Relaxed structures: R3m BaTiO3(11-20) on Pnnm InS(010)

4 cells of BaTiO3(11-20) on 5 of InS(010), with [1-10-1] along [001]; the film is strained by −0.9% and −1.2% in the plane and +1.1% along its normal. The learned potential PET-MAD placed the film on the substrate, for up to three pairs of terminations. DFT then relaxed up to 6 Å on each side of the interface, with the rest of the substrate held and the rest of the film rigid, and the same atoms of each slab alone.

The strained slab of R3m BaTiO3(11-20) alone (28 Ba, 84 O and 28 Ti atoms), relaxed in r2SCAN+rVV10:
140
Lattice="3.9544 0 0 0 22.4384 0 0 0 33.6" pbc="T T F"
O 0.405 5.39 7.074
O 0.404 10.999 7.074
O 0.405 16.609 7.074
O 0.405 22.218 7.074
Ba 2.378 4.016 8.127
Ba 2.378 9.626 8.128
Ba 2.378 15.236 8.127
Ba 2.379 20.845 8.127
O 2.385 1.361 8.236
O 2.384 6.97 8.236
O 2.384 12.58 8.236
O 2.385 18.19 8.236
Ti 0.403 0.994 8.319
Ti 0.403 6.603 8.319
Ti 0.402 12.213 8.319
Ti 0.403 17.823 8.319
O 0.41 2.749 9.612
O 0.409 8.359 9.612
O 0.41 13.968 9.611
O 0.41 19.578 9.611
O 0.411 5.488 9.742
O 0.41 11.098 9.742
O 0.411 16.707 9.742
O 0.411 22.317 9.742
Ba 2.369 1.204 11.114
Ti 0.36 3.912 11.071
O 2.403 4.056 11.073
Ba 2.369 6.813 11.115
Ti 0.361 9.522 11.071
O 2.402 9.666 11.073
Ba 2.369 12.423 11.115
Ti 0.358 15.132 11.071
O 2.403 15.276 11.073
Ba 2.369 18.033 11.115
Ti 0.36 20.741 11.071
O 2.403 20.885 11.073
O 0.414 2.654 12.465
O 0.413 8.263 12.465
O 0.414 13.873 12.465
O 0.414 19.483 12.465
O 0.413 5.465 12.557
O 0.413 11.075 12.558
O 0.413 16.684 12.557
O 0.413 22.294 12.557
Ti 0.351 1.109 13.939
O 2.413 1.258 13.94
Ba 2.363 3.991 13.94
Ti 0.351 6.719 13.939
O 2.413 6.867 13.94
Ba 2.363 9.601 13.94
Ti 0.351 12.328 13.939
O 2.413 12.477 13.94
Ba 2.363 15.21 13.94
Ti 0.351 17.938 13.939
O 2.413 18.087 13.94
Ba 2.363 20.82 13.94
O 0.412 2.689 15.392
O 0.41 5.495 15.35
O 0.412 8.299 15.392
O 0.41 11.104 15.35
O 0.412 13.909 15.392
O 0.41 16.714 15.35
O 0.412 19.518 15.392
O 0.41 22.323 15.35
Ba 2.363 1.186 16.798
Ti 0.351 3.914 16.797
O 2.413 4.063 16.799
Ba 2.363 6.796 16.798
Ti 0.351 9.524 16.797
O 2.413 9.672 16.799
Ba 2.363 12.405 16.798
Ti 0.351 15.133 16.797
O 2.413 15.282 16.799
Ba 2.363 18.015 16.798
Ti 0.351 20.743 16.797
O 2.413 20.892 16.799
O 0.41 2.69 18.209
O 0.41 8.3 18.209
O 0.41 13.909 18.209
O 0.41 19.519 18.209
O 0.412 5.494 18.25
O 0.412 11.104 18.25
O 0.412 16.713 18.25
O 0.412 22.323 18.25
Ti 0.351 1.109 19.656
O 2.413 1.258 19.657
Ba 2.363 3.991 19.657
Ti 0.351 6.719 19.656
O 2.413 6.867 19.657
Ba 2.363 9.601 19.657
Ti 0.351 12.328 19.656
O 2.413 12.477 19.657
Ba 2.363 15.21 19.657
Ti 0.351 17.938 19.656
O 2.413 18.087 19.657
Ba 2.363 20.82 19.657
O 0.412 2.689 21.109
O 0.41 5.495 21.067
O 0.412 8.299 21.109
O 0.41 11.104 21.067
O 0.412 13.909 21.109
O 0.41 16.714 21.067
O 0.412 19.518 21.109
O 0.41 22.323 21.067
Ba 2.365 1.213 22.476
Ti 0.353 3.923 22.532
O 2.404 4.068 22.524
Ba 2.365 6.823 22.476
Ti 0.353 9.533 22.532
O 2.404 9.678 22.524
Ba 2.365 12.432 22.476
Ti 0.353 15.142 22.532
O 2.404 15.287 22.524
Ba 2.365 18.042 22.476
Ti 0.353 20.752 22.532
O 2.404 20.897 22.524
O 0.41 5.493 23.865
O 0.41 11.102 23.865
O 0.41 16.712 23.865
O 0.41 22.322 23.865
O 0.41 2.757 23.983
O 0.41 8.367 23.983
O 0.41 13.976 23.983
O 0.41 19.586 23.983
Ti 0.394 1.006 25.278
Ti 0.394 6.615 25.278
Ti 0.394 12.225 25.278
Ti 0.394 17.834 25.278
O 2.389 1.375 25.371
O 2.389 6.985 25.371
O 2.389 12.595 25.371
O 2.389 18.204 25.371
Ba 2.375 4.025 25.491
Ba 2.375 9.634 25.491
Ba 2.375 15.244 25.491
Ba 2.375 20.854 25.491
O 0.405 5.412 26.537
O 0.405 11.022 26.537
O 0.405 16.631 26.537
O 0.405 22.241 26.537
